Relaxed structures from a DFT study of these cases:
- tris(dimethylamino)silane adsorbed on a full inhibitor layer of aniline (bound by aniline → C6H6N* + ½ H2; 2.0 per nm²) on bare W(110)
- the reaction SiH(NMe2)3 → Si(NMe2)3* + H* (SiH(NMe2)3 = tris(dimethylamino)silane) at a full inhibitor layer of aniline (bound by aniline → C6H6N* + ½ H2; 2.0 per nm²) on bare W(110)
- tris(dimethylamino)silane adsorbed on a full inhibitor layer of aniline (bound by aniline → C6H6N* + ½ H2; 2.0 per nm²), less one molecule per cell, on bare W(110)
- the reaction SiH(NMe2)3 → Si(NMe2)3* + H* (SiH(NMe2)3 = tris(dimethylamino)silane) at a full inhibitor layer of aniline (bound by aniline → C6H6N* + ½ H2; 2.0 per nm²), less one molecule per cell, on bare W(110)

They can include metastable forms and reference structures, such as a clean host or a free molecule. Learned potentials proposed many of the starting structures, and made any amorphous part.

A slab (C24H37N6SiW84), relaxed in r2SCAN+rVV10 with the first 42 atoms held:
152
Lattice="12.9382 0 0 -5.9863 11.47 0 0 0 25" pbc="T T F"
W 3.862 0.273 6
W 11.586 0.819 6
W 6.373 1.365 6
W 1.159 1.912 6
W 8.883 2.458 6
W 3.669 3.004 6
W -1.545 3.55 6
W 6.179 4.096 6
W 0.965 4.643 6
W 8.69 5.189 6
W 3.476 5.735 6
W -1.738 6.281 6
W 5.986 6.827 6
W 0.772 7.374 6
W 8.497 7.92 6
W 3.283 8.466 6
W -1.931 9.012 6
W 5.793 9.558 6
W 0.579 10.104 6
W -4.635 10.651 6
W 3.09 11.197 6
W 0 0 8.235
W 7.724 0.546 8.235
W 2.51 1.092 8.235
W 10.235 1.639 8.235
W 5.021 2.185 8.235
W -0.193 2.731 8.235
W 7.531 3.277 8.235
W 2.317 3.823 8.235
W 10.042 4.37 8.235
W 4.828 4.916 8.235
W -0.386 5.462 8.235
W 7.338 6.008 8.235
W 2.124 6.554 8.235
W -3.09 7.101 8.235
W 4.635 7.647 8.235
W -0.579 8.193 8.235
W 7.145 8.739 8.235
W 1.931 9.285 8.235
W -3.283 9.832 8.235
W 4.441 10.378 8.235
W -0.772 10.924 8.235
W 6.378 1.34 10.448
W 8.871 2.475 10.44
W -1.716 6.275 10.447
W 3.852 0.262 10.5
W 11.591 0.833 10.48
W 1.174 1.906 10.506
W 3.69 3.007 10.507
W -1.562 3.547 10.476
W 6.183 4.081 10.467
W 0.943 4.629 10.451
W 8.691 5.216 10.459
W 3.479 5.721 10.479
W 5.965 6.816 10.487
W 0.776 7.379 10.451
W 8.48 7.948 10.452
W 3.297 8.485 10.472
W -1.954 8.995 10.483
W 5.795 9.582 10.497
W 0.576 10.086 10.471
W -4.638 10.665 10.48
W 3.101 11.206 10.477
W 7.509 3.273 12.532
W 7.695 0.524 12.6
W -0.428 5.452 12.632
W 2.145 6.578 12.566
W -3.101 7.007 12.623
W 7.152 8.724 12.598
W 1.989 9.276 12.648
W -0.725 10.868 12.604
W 2.56 1.048 12.71
W 10.162 1.658 12.693
W 5.039 2.135 12.684
W 2.23 3.921 12.714
W 10.083 4.378 12.696
W 7.371 5.971 12.653
W 4.677 7.641 12.656
W -0.505 8.156 12.659
W 4.467 10.373 12.695
W 0.017 0.028 12.761
W -0.187 2.755 12.752
W 4.957 4.884 12.82
W -3.273 9.865 12.799
N 3.763 1.855 14.401
N 9.95 3.113 14.447
N -0.534 6.892 14.386
C 3.772 3.27 14.638
C 2.592 5.437 14.569
C 3.972 6.058 14.562
C 8.68 7.143 14.553
C -1.811 7.476 14.611
C -4.397 8.627 14.588
C 10.925 2.14 14.739
C 5.455 11.175 14.738
C 10.438 0.773 14.809
C 2.508 3.974 14.824
C -2.937 6.583 14.771
H 4.01 7.138 14.811
C 0.312 1.408 14.897
C -0.614 2.524 14.906
H 9.067 2.901 14.905
H 7.837 6.546 14.938
C -1.949 8.915 14.877
C 12.834 0.037 14.967
C 5.022 3.89 15.008
H 0.184 7.17 15.049
H 7.56 8.969 14.956
C -3.269 9.457 15.002
C 5.097 5.294 15.074
H 1.835 5.992 15.133
H 5.143 10.19 15.099
H 4.133 1.295 15.165
H 1.322 1.606 15.236
H -2.782 5.603 15.208
H 9.513 0.572 15.34
H 5.853 3.271 15.327
H -1.119 9.437 15.348
H 2.107 8.718 15.384
H 1.242 11.055 15.392
H -0.391 3.394 15.518
H 5.952 5.791 15.512
H -5.442 10.808 15.477
H 1.812 3.608 15.575
H -3.423 10.341 15.608
H 5.745 0.015 16.249
C 0.825 11.243 16.388
H 4.713 7.608 16.653
H 5.719 9.064 16.734
H 7.292 0.673 16.806
Si 2.138 8.867 16.892
H 0.184 6.028 17.003
H -0.392 7.704 17.148
C 4.915 8.507 17.237
N 0.981 10.084 17.236
N 3.725 9.316 17.385
C 0.257 6.951 17.599
H 2.641 5.574 17.668
N 1.62 7.437 17.699
H 4.764 11.128 17.651
C 3.983 10.528 18.138
H 5.312 8.189 18.213
H 3.081 11.137 18.205
C 2.501 6.46 18.307
H -0.723 10.39 18.429
H 3.478 6.892 18.511
C 0.359 10.236 18.535
H -0.14 6.723 18.597
H 0.522 9.341 19.137
H 0.761 11.098 19.087
H 4.321 10.306 19.161
H 2.082 6.114 19.26

A slab (C24H37N6SiW84), relaxed in r2SCAN+rVV10 with the first 42 atoms held:
152
Lattice="12.9382 0 0 -5.9863 11.47 0 0 0 25" pbc="T T F"
W 3.862 0.273 6
W 11.586 0.819 6
W 6.373 1.365 6
W 1.159 1.912 6
W 8.883 2.458 6
W 3.669 3.004 6
W -1.545 3.55 6
W 6.179 4.096 6
W 0.965 4.643 6
W 8.69 5.189 6
W 3.476 5.735 6
W -1.738 6.281 6
W 5.986 6.827 6
W 0.772 7.374 6
W 8.497 7.92 6
W 3.283 8.466 6
W -1.931 9.012 6
W 5.793 9.558 6
W 0.579 10.104 6
W -4.635 10.651 6
W 3.09 11.197 6
W 0 0 8.235
W 7.724 0.546 8.235
W 2.51 1.092 8.235
W 10.235 1.639 8.235
W 5.021 2.185 8.235
W -0.193 2.731 8.235
W 7.531 3.277 8.235
W 2.317 3.823 8.235
W 10.042 4.37 8.235
W 4.828 4.916 8.235
W -0.386 5.462 8.235
W 7.338 6.008 8.235
W 2.124 6.554 8.235
W -3.09 7.101 8.235
W 4.635 7.647 8.235
W -0.579 8.193 8.235
W 7.145 8.739 8.235
W 1.931 9.285 8.235
W -3.283 9.832 8.235
W 4.441 10.378 8.235
W -0.772 10.924 8.235
W 6.377 1.34 10.449
W 8.869 2.475 10.441
W -1.715 6.274 10.448
W 8.48 7.947 10.449
W 3.851 0.261 10.5
W 11.591 0.832 10.476
W 1.175 1.907 10.502
W 3.689 3.008 10.506
W -1.563 3.546 10.475
W 6.182 4.081 10.467
W 0.944 4.63 10.45
W 8.691 5.214 10.456
W 3.478 5.723 10.48
W 5.965 6.816 10.486
W 0.775 7.378 10.456
W 3.297 8.485 10.472
W -1.952 8.995 10.486
W 5.794 9.583 10.496
W 0.574 10.087 10.47
W -4.637 10.664 10.479
W 3.101 11.207 10.477
W 7.507 3.27 12.531
W 7.695 0.521 12.608
W -0.432 5.45 12.635
W 7.367 5.971 12.648
W 2.142 6.583 12.576
W -3.101 7.006 12.611
W 7.152 8.723 12.596
W 1.983 9.284 12.633
W -0.723 10.867 12.604
W 2.561 1.049 12.708
W 10.164 1.655 12.691
W 5.036 2.139 12.685
W -0.185 2.755 12.745
W 2.233 3.923 12.71
W 10.077 4.373 12.7
W 4.674 7.642 12.661
W -0.5 8.148 12.681
W 4.463 10.376 12.7
W 0.021 0.027 12.752
W 4.959 4.891 12.825
W -3.271 9.864 12.802
N 3.757 1.843 14.402
N 9.948 3.088 14.444
N -0.558 6.865 14.401
C 8.653 7.145 14.527
C 3.771 3.256 14.639
C 2.599 5.427 14.567
C 3.975 6.053 14.583
C -1.836 7.455 14.604
C -4.419 8.63 14.589
C 10.934 2.124 14.732
C 5.502 11.166 14.738
C 10.465 0.747 14.8
C 2.51 3.966 14.82
C -2.97 6.569 14.75
C 0.332 1.427 14.884
C -0.611 2.527 14.899
H 9.068 2.872 14.905
H 7.806 6.545 14.904
H 4.01 7.12 14.87
C -1.964 8.891 14.877
C 12.875 0.051 14.958
C 5.023 3.875 15.004
H 7.549 8.974 14.976
C -3.279 9.445 15.001
C 5.098 5.279 15.081
H 1.83 5.983 15.111
H 0.13 7.109 15.111
H 5.232 10.177 15.108
H 4.14 1.28 15.156
H 1.341 1.637 15.218
H -2.83 5.59 15.195
H 9.543 0.535 15.335
H 5.853 3.254 15.322
H -1.136 9.407 15.355
H -0.399 3.401 15.51
H 5.95 5.772 15.527
H -5.39 10.833 15.466
H 1.809 3.602 15.566
H 1.588 8.694 15.633
H -3.421 10.329 15.61
H 0.822 10.914 15.672
H 3.834 9.08 16.035
H 5.433 0.07 16.598
C 0.473 11.146 16.683
H 4.926 8.11 17.041
H 7.083 0.491 17.083
H 0.451 5.181 17.08
Si 1.367 8.547 17.108
C 4.095 8.83 17.067
H -1.537 6.544 17.208
N 0.5 9.971 17.525
H 2.014 5.853 17.583
N 0.416 7.216 17.636
H -1.411 8.253 17.646
H 4.463 9.744 17.557
N 2.941 8.269 17.734
C 0.943 5.872 17.781
C -1.017 7.26 17.857
H 0.768 5.487 18.795
H -1.262 7.001 18.897
C 0.049 10.226 18.877
H -0.995 10.568 18.887
C 3.2 7.89 19.106
H 3.969 7.108 19.158
H 0.654 11 19.37
H 0.107 9.316 19.478
H 2.293 7.503 19.571
H 3.555 8.741 19.706

A slab (C24H37N6SiW84), relaxed in r2SCAN+rVV10 with the first 42 atoms held:
152
Lattice="12.9382 0 0 -5.9863 11.47 0 0 0 25" pbc="T T F"
W 3.862 0.273 6
W 11.586 0.819 6
W 6.373 1.365 6
W 1.159 1.912 6
W 8.883 2.458 6
W 3.669 3.004 6
W -1.545 3.55 6
W 6.179 4.096 6
W 0.965 4.643 6
W 8.69 5.189 6
W 3.476 5.735 6
W -1.738 6.281 6
W 5.986 6.827 6
W 0.772 7.374 6
W 8.497 7.92 6
W 3.283 8.466 6
W -1.931 9.012 6
W 5.793 9.558 6
W 0.579 10.104 6
W -4.635 10.651 6
W 3.09 11.197 6
W 0 0 8.235
W 7.724 0.546 8.235
W 2.51 1.092 8.235
W 10.235 1.639 8.235
W 5.021 2.185 8.235
W -0.193 2.731 8.235
W 7.531 3.277 8.235
W 2.317 3.823 8.235
W 10.042 4.37 8.235
W 4.828 4.916 8.235
W -0.386 5.462 8.235
W 7.338 6.008 8.235
W 2.124 6.554 8.235
W -3.09 7.101 8.235
W 4.635 7.647 8.235
W -0.579 8.193 8.235
W 7.145 8.739 8.235
W 1.931 9.285 8.235
W -3.283 9.832 8.235
W 4.441 10.378 8.235
W -0.772 10.924 8.235
W 6.375 1.338 10.444
W 8.869 2.47 10.443
W 0.942 4.632 10.447
W -1.714 6.274 10.446
W 8.477 7.949 10.447
W 3.853 0.258 10.492
W 11.587 0.836 10.473
W 1.173 1.905 10.492
W 3.691 3.004 10.496
W -1.566 3.546 10.473
W 6.184 4.082 10.457
W 8.692 5.217 10.454
W 3.472 5.725 10.476
W 5.963 6.815 10.482
W 0.787 7.394 10.473
W 3.298 8.485 10.488
W -1.952 8.991 10.477
W 5.789 9.581 10.491
W 0.575 10.085 10.481
W -4.639 10.666 10.465
W 3.089 11.194 10.502
W 7.511 3.281 12.524
W 7.675 0.527 12.613
W -0.435 5.449 12.633
W 7.369 5.978 12.648
W 2.134 6.571 12.583
W -3.113 6.999 12.614
W 7.151 8.729 12.589
W -0.735 10.861 12.59
W 0.029 0.028 12.733
W 2.56 1.047 12.701
W 10.172 1.657 12.698
W 5.019 2.149 12.671
W -0.181 2.76 12.734
W 2.251 3.897 12.688
W 10.079 4.375 12.698
W 4.678 7.611 12.665
W -0.507 8.159 12.668
W 4.482 10.414 12.7
W 4.969 4.898 12.801
W -3.281 9.863 12.771
W 1.973 9.265 12.881
H 3.726 9.028 13.757
N 3.771 1.783 14.405
N 10.006 3.103 14.444
N -0.537 6.869 14.368
C 2.618 5.359 14.531
C 3.789 3.193 14.634
C 3.987 5.989 14.561
C 8.677 7.168 14.552
C -1.806 7.476 14.577
C -4.392 8.653 14.579
C 11.024 2.159 14.701
C 5.591 11.202 14.745
H 7.804 0.35 14.818
C 10.559 0.78 14.789
C 2.533 3.908 14.798
C -2.942 6.605 14.767
C -1.93 8.933 14.776
C 0.018 0.087 14.948
C 0.411 1.46 14.854
C -0.528 2.567 14.892
H 9.151 2.882 14.948
H 7.834 6.58 14.948
H 4.007 7.044 14.854
C 5.049 3.817 14.967
H 1.833 5.919 15.044
H 0.186 7.144 15.05
H 7.578 9.006 14.967
C -3.249 9.481 14.952
C 5.12 5.224 15.05
H 5.305 10.237 15.132
H 4.135 1.216 15.168
H 1.424 1.663 15.176
H -2.789 5.63 15.215
H -1.091 9.488 15.195
H 5.883 3.206 15.294
H 9.684 0.568 15.392
H 6.244 1.03 15.355
H -5.297 10.869 15.439
H -0.316 3.433 15.512
H 1.821 3.553 15.537
H 5.961 5.718 15.515
H 4.824 8.414 15.639
H -3.372 10.355 15.578
C 7.124 0.466 15.683
Si 1.821 9.271 15.712
N 0.816 10.64 16.216
H 7.677 1.09 16.41
N 1.082 7.887 16.62
C 4.567 8.794 16.63
N 3.348 9.577 16.612
H 2.94 6.872 16.731
H -0.943 8.462 16.927
H 5.407 9.421 16.958
H -0.618 6.739 17.112
H 1.564 5.972 17.349
C 2.007 6.974 17.278
C -0.209 7.746 17.281
H 4.535 7.941 17.326
H -1.014 10.907 17.271
C 0.067 10.79 17.454
C 3.243 10.264 17.892
H 2.431 10.983 17.892
H 6.38 0.215 18.001
H 0.206 9.943 18.118
H 4.173 10.812 18.09
H 2.247 7.299 18.303
H -0.114 7.87 18.371
H 3.088 9.573 18.739

A slab (C24H37N6SiW84), relaxed in r2SCAN+rVV10 with the first 42 atoms held:
152
Lattice="12.9382 0 0 -5.9863 11.47 0 0 0 25" pbc="T T F"
W 3.862 0.273 6
W 11.586 0.819 6
W 6.373 1.365 6
W 1.159 1.912 6
W 8.883 2.458 6
W 3.669 3.004 6
W -1.545 3.55 6
W 6.179 4.096 6
W 0.965 4.643 6
W 8.69 5.189 6
W 3.476 5.735 6
W -1.738 6.281 6
W 5.986 6.827 6
W 0.772 7.374 6
W 8.497 7.92 6
W 3.283 8.466 6
W -1.931 9.012 6
W 5.793 9.558 6
W 0.579 10.104 6
W -4.635 10.651 6
W 3.09 11.197 6
W 0 0 8.235
W 7.724 0.546 8.235
W 2.51 1.092 8.235
W 10.235 1.639 8.235
W 5.021 2.185 8.235
W -0.193 2.731 8.235
W 7.531 3.277 8.235
W 2.317 3.823 8.235
W 10.042 4.37 8.235
W 4.828 4.916 8.235
W -0.386 5.462 8.235
W 7.338 6.008 8.235
W 2.124 6.554 8.235
W -3.09 7.101 8.235
W 4.635 7.647 8.235
W -0.579 8.193 8.235
W 7.145 8.739 8.235
W 1.931 9.285 8.235
W -3.283 9.832 8.235
W 4.441 10.378 8.235
W -0.772 10.924 8.235
W 6.378 1.335 10.446
W 8.869 2.474 10.438
W 0.941 4.633 10.445
W -1.715 6.276 10.444
W 8.476 7.949 10.447
W 3.854 0.258 10.497
W 11.588 0.834 10.468
W 1.173 1.904 10.496
W 3.689 3.005 10.497
W -1.564 3.546 10.472
W 6.185 4.081 10.457
W 8.692 5.215 10.453
W 3.473 5.727 10.477
W 5.964 6.813 10.484
W 0.784 7.397 10.475
W 3.296 8.484 10.488
W -1.95 8.996 10.485
W 5.788 9.579 10.491
W 0.574 10.084 10.485
W -4.638 10.664 10.47
W 3.089 11.19 10.494
W 7.508 3.271 12.526
W 7.696 0.519 12.601
W -0.439 5.446 12.627
W 7.368 5.973 12.645
W 2.126 6.581 12.58
W -3.112 7.002 12.609
W 7.155 8.73 12.59
W -0.722 10.863 12.605
W 0.019 0.024 12.744
W 2.558 1.043 12.703
W 10.174 1.659 12.676
W 5.028 2.147 12.667
W -0.182 2.755 12.737
W 2.238 3.907 12.686
W 10.076 4.379 12.695
W 4.676 7.608 12.668
W -0.515 8.156 12.684
W 4.473 10.404 12.686
W 4.962 4.891 12.8
W -3.276 9.863 12.786
W 1.959 9.281 12.904
H 3.725 9.02 13.763
N 3.761 1.81 14.386
N 9.959 3.1 14.434
N -0.55 6.842 14.368
C 2.617 5.383 14.521
C 3.995 6 14.539
C 8.664 7.139 14.531
C 3.78 3.217 14.624
C -1.821 7.437 14.595
C -4.402 8.624 14.577
C 10.955 2.144 14.714
C -2.959 6.559 14.747
C 5.515 11.185 14.737
C 10.487 0.769 14.773
C 2.523 3.933 14.793
H 4.025 7.066 14.812
C -1.947 8.88 14.841
H 6.119 0.012 14.901
C 0.347 1.437 14.87
C -0.591 2.544 14.891
H 9.088 2.881 14.91
H 7.815 6.549 14.916
C 12.884 0.064 14.955
C 5.038 3.831 14.976
H 1.848 5.961 15.043
H 0.188 7.091 15.036
H 7.562 8.974 14.955
C -3.261 9.44 14.977
H 4.139 1.242 15.138
C 5.12 5.236 15.051
H 5.214 10.216 15.116
H 1.357 1.641 15.203
H -2.818 5.582 15.197
H 9.556 0.555 15.284
H 5.866 3.208 15.298
H -1.113 9.399 15.304
H -0.377 3.416 15.503
H 1.815 3.579 15.537
H 5.965 5.729 15.512
H -5.382 10.845 15.464
H -3.396 10.319 15.595
Si 1.855 9.215 15.784
C 6.065 0.01 16.001
H 4.752 8.158 16.034
H 5.009 0.058 16.321
H 6.54 0.954 16.33
N 0.701 10.314 16.544
N 1.329 7.676 16.61
N 3.384 9.667 16.622
H 3.238 6.77 16.792
H -0.707 8.19 16.909
C 4.561 8.855 16.852
H 5.452 9.493 16.933
H -0.344 6.464 17.056
H 8.637 0.058 17.289
C 2.283 6.823 17.301
C 0.035 7.476 17.255
H 1.897 5.798 17.365
H 4.399 11.324 17.41
C 3.435 10.809 17.518
H 4.514 8.275 17.787
C 0.516 10.29 17.987
H -0.537 10.114 18.248
H 2.465 7.168 18.332
H 0.11 7.577 18.348
H 1.119 9.509 18.446
H 0.808 11.247 18.44
H 3.337 10.524 18.578

A slab (C18H31N5SiW84), relaxed in r2SCAN+rVV10 with the first 42 atoms held:
139
Lattice="12.9382 0 0 -5.9863 11.47 0 0 0 25" pbc="T T F"
W 3.862 0.273 6
W 11.586 0.819 6
W 6.373 1.365 6
W 1.159 1.912 6
W 8.883 2.458 6
W 3.669 3.004 6
W -1.545 3.55 6
W 6.179 4.096 6
W 0.965 4.643 6
W 8.69 5.189 6
W 3.476 5.735 6
W -1.738 6.281 6
W 5.986 6.827 6
W 0.772 7.374 6
W 8.497 7.92 6
W 3.283 8.466 6
W -1.931 9.012 6
W 5.793 9.558 6
W 0.579 10.104 6
W -4.635 10.651 6
W 3.09 11.197 6
W 0 0 8.235
W 7.724 0.546 8.235
W 2.51 1.092 8.235
W 10.235 1.639 8.235
W 5.021 2.185 8.235
W -0.193 2.731 8.235
W 7.531 3.277 8.235
W 2.317 3.823 8.235
W 10.042 4.37 8.235
W 4.828 4.916 8.235
W -0.386 5.462 8.235
W 7.338 6.008 8.235
W 2.124 6.554 8.235
W -3.09 7.101 8.235
W 4.635 7.647 8.235
W -0.579 8.193 8.235
W 7.145 8.739 8.235
W 1.931 9.285 8.235
W -3.283 9.832 8.235
W 4.441 10.378 8.235
W -0.772 10.924 8.235
W 6.372 1.331 10.443
W 8.875 2.474 10.444
W 0.938 4.634 10.449
W 3.864 0.285 10.492
W 11.594 0.822 10.482
W 1.171 1.908 10.515
W 3.678 3.014 10.505
W -1.569 3.538 10.473
W 6.186 4.082 10.45
W 8.695 5.204 10.455
W 3.462 5.731 10.475
W -1.745 6.284 10.462
W 5.969 6.813 10.479
W 0.778 7.4 10.46
W 8.488 7.917 10.459
W 3.304 8.476 10.472
W -1.932 9.027 10.47
W 5.804 9.575 10.489
W 0.566 10.081 10.48
W -4.622 10.666 10.476
W 3.091 11.186 10.49
W 7.507 3.274 12.518
W 7.68 0.561 12.57
W 5.04 2.156 12.648
W -0.425 5.418 12.567
W 7.38 6.008 12.633
W 2.105 6.577 12.61
W -3.129 7.085 12.61
W 4.683 7.617 12.631
W 7.154 8.7 12.601
W -3.267 9.851 12.589
W 2.568 1.073 12.727
W 10.183 1.653 12.689
W 2.239 3.943 12.746
W 10.081 4.386 12.715
W -0.615 8.133 12.682
W 4.452 10.406 12.748
W -0.742 10.865 12.725
W -0.172 2.725 12.757
W 4.967 4.879 12.762
W 1.943 9.256 12.76
W -5.947 11.439 12.777
H 3.122 9.919 14.007
N 3.815 1.899 14.377
N 10.029 3.082 14.438
C 4.174 6.076 14.516
C 3.879 3.309 14.626
C 2.781 5.502 14.595
C 11.033 2.111 14.682
C 10.546 0.729 14.793
C 2.644 4.043 14.843
H 4.255 7.154 14.781
C 5.57 11.132 14.803
H 7.691 0.098 14.922
C 0.417 1.383 14.906
C -0.512 2.501 14.907
C 5.167 3.887 14.932
Si 0.578 9.121 14.91
C 0.007 0.016 15.001
H 9.185 2.901 14.972
C 5.313 5.291 14.966
H -2.864 7.326 15.03
N -0.838 7.906 14.971
H 4.183 1.325 15.124
H -1.191 5.834 15.064
H -2.606 9.084 15.056
H 1.432 1.593 15.228
H 5.993 3.244 15.22
H 2.12 6.105 15.219
H 0.515 6.303 15.23
H 5.287 10.173 15.23
N -0.255 10.781 15.15
H 9.652 0.564 15.389
H 6.211 5.766 15.351
C -2.214 8.138 15.418
H -5.3 10.768 15.439
H 6.479 1.263 15.508
H -0.305 3.354 15.547
C -0.496 6.574 15.497
C 6.81 0.225 15.569
H 1.956 3.692 15.611
H 3.324 8.9 15.662
H -2.316 10.873 15.695
C -1.334 10.926 16.164
N 1.386 8.755 16.423
H -2.299 8.094 16.515
H 7.144 0.006 16.593
H -0.597 6.533 16.589
C 2.816 8.838 16.623
H 4.741 0.424 16.669
H -1.274 10.172 16.95
H 3.185 7.95 17.157
H 3.103 9.72 17.22
H -0.366 8.453 17.552
C 0.702 8.618 17.692
H 1.097 7.761 18.254
H 0.824 9.508 18.332

A slab (C18H31N5SiW84), relaxed in r2SCAN+rVV10 with the first 42 atoms held:
139
Lattice="12.9382 0 0 -5.9863 11.47 0 0 0 25" pbc="T T F"
W 3.862 0.273 6
W 11.586 0.819 6
W 6.373 1.365 6
W 1.159 1.912 6
W 8.883 2.458 6
W 3.669 3.004 6
W -1.545 3.55 6
W 6.179 4.096 6
W 0.965 4.643 6
W 8.69 5.189 6
W 3.476 5.735 6
W -1.738 6.281 6
W 5.986 6.827 6
W 0.772 7.374 6
W 8.497 7.92 6
W 3.283 8.466 6
W -1.931 9.012 6
W 5.793 9.558 6
W 0.579 10.104 6
W -4.635 10.651 6
W 3.09 11.197 6
W 0 0 8.235
W 7.724 0.546 8.235
W 2.51 1.092 8.235
W 10.235 1.639 8.235
W 5.021 2.185 8.235
W -0.193 2.731 8.235
W 7.531 3.277 8.235
W 2.317 3.823 8.235
W 10.042 4.37 8.235
W 4.828 4.916 8.235
W -0.386 5.462 8.235
W 7.338 6.008 8.235
W 2.124 6.554 8.235
W -3.09 7.101 8.235
W 4.635 7.647 8.235
W -0.579 8.193 8.235
W 7.145 8.739 8.235
W 1.931 9.285 8.235
W -3.283 9.832 8.235
W 4.441 10.378 8.235
W -0.772 10.924 8.235
W 6.382 1.347 10.434
W 8.868 2.477 10.437
W 0.94 4.634 10.447
W 3.854 0.27 10.493
W 11.599 0.824 10.482
W 1.171 1.903 10.509
W 3.68 3.012 10.506
W -1.566 3.54 10.464
W 6.18 4.08 10.464
W 8.701 5.217 10.468
W 3.466 5.725 10.477
W -1.736 6.297 10.475
W 5.967 6.813 10.479
W 0.775 7.381 10.452
W 8.502 7.932 10.484
W 3.294 8.474 10.476
W -1.933 8.991 10.482
W 5.802 9.572 10.505
W 0.576 10.086 10.457
W -4.639 10.666 10.461
W 3.104 11.205 10.469
W 7.492 3.253 12.529
W 7.701 0.528 12.592
W -0.43 5.452 12.563
W 7.354 5.998 12.606
W 2.098 6.583 12.612
W 7.146 8.68 12.6
W 1.976 9.295 12.594
W -0.733 10.904 12.578
W 2.574 1.071 12.709
W 10.174 1.645 12.66
W 5.042 2.152 12.673
W 2.21 3.928 12.725
W 10.086 4.386 12.673
W 4.656 7.637 12.663
W -0.552 8.181 12.737
W -3.203 9.823 12.718
W 4.458 10.372 12.722
W 0.027 0.004 12.793
W -0.196 2.733 12.754
W 4.932 4.887 12.804
W -3.096 7.07 12.787
H -4.875 9.956 13.656
N 3.795 1.872 14.391
N 9.918 3.085 14.386
C 3.801 3.282 14.631
C 2.601 5.428 14.576
C 3.969 6.07 14.568
C 10.898 2.118 14.693
C 10.409 0.744 14.777
C 2.528 3.967 14.827
C 5.437 11.152 14.769
C -0.647 2.515 14.908
H 9.04 2.89 14.863
H 4.001 7.139 14.858
Si -2.472 8.824 14.914
C 12.799 0.042 15.032
C 0.274 1.402 14.974
C 5.044 3.911 15.002
N -0.626 8.598 15.029
H -0.568 10.738 15.015
C 5.11 5.314 15.052
H 1.829 5.976 15.116
N -3.205 7.135 15.111
H 4.165 1.31 15.151
H 5.142 10.171 15.154
H 9.48 0.557 15.31
H 1.279 1.614 15.316
H 5.883 3.298 15.315
H -1.725 5.625 15.277
H 7.805 6.358 15.326
H 7.859 8.137 15.281
H 0.988 9.942 15.314
H -0.45 3.384 15.531
H 5.959 5.826 15.478
H -0.152 6.587 15.493
C -0.087 9.883 15.517
H -5.464 10.789 15.487
H 1.855 3.592 15.595
H -3.33 11.419 15.586
C 8.366 7.245 15.65
H 9.606 5.149 15.752
C -2.614 5.969 15.796
C 0.021 7.584 15.88
H 1.099 7.768 15.865
N -2.901 9.583 16.446
H -0.272 9.994 16.594
C -3.118 11.001 16.571
H 8.378 7.274 16.747
H -2.387 6.175 16.848
H -0.325 7.649 16.919
H 3.746 0.054 16.995
H -3.966 11.219 17.235
H -2.501 7.911 17.661
C -2.681 8.98 17.743
H -1.818 9.425 18.267
H -3.555 9.122 18.394
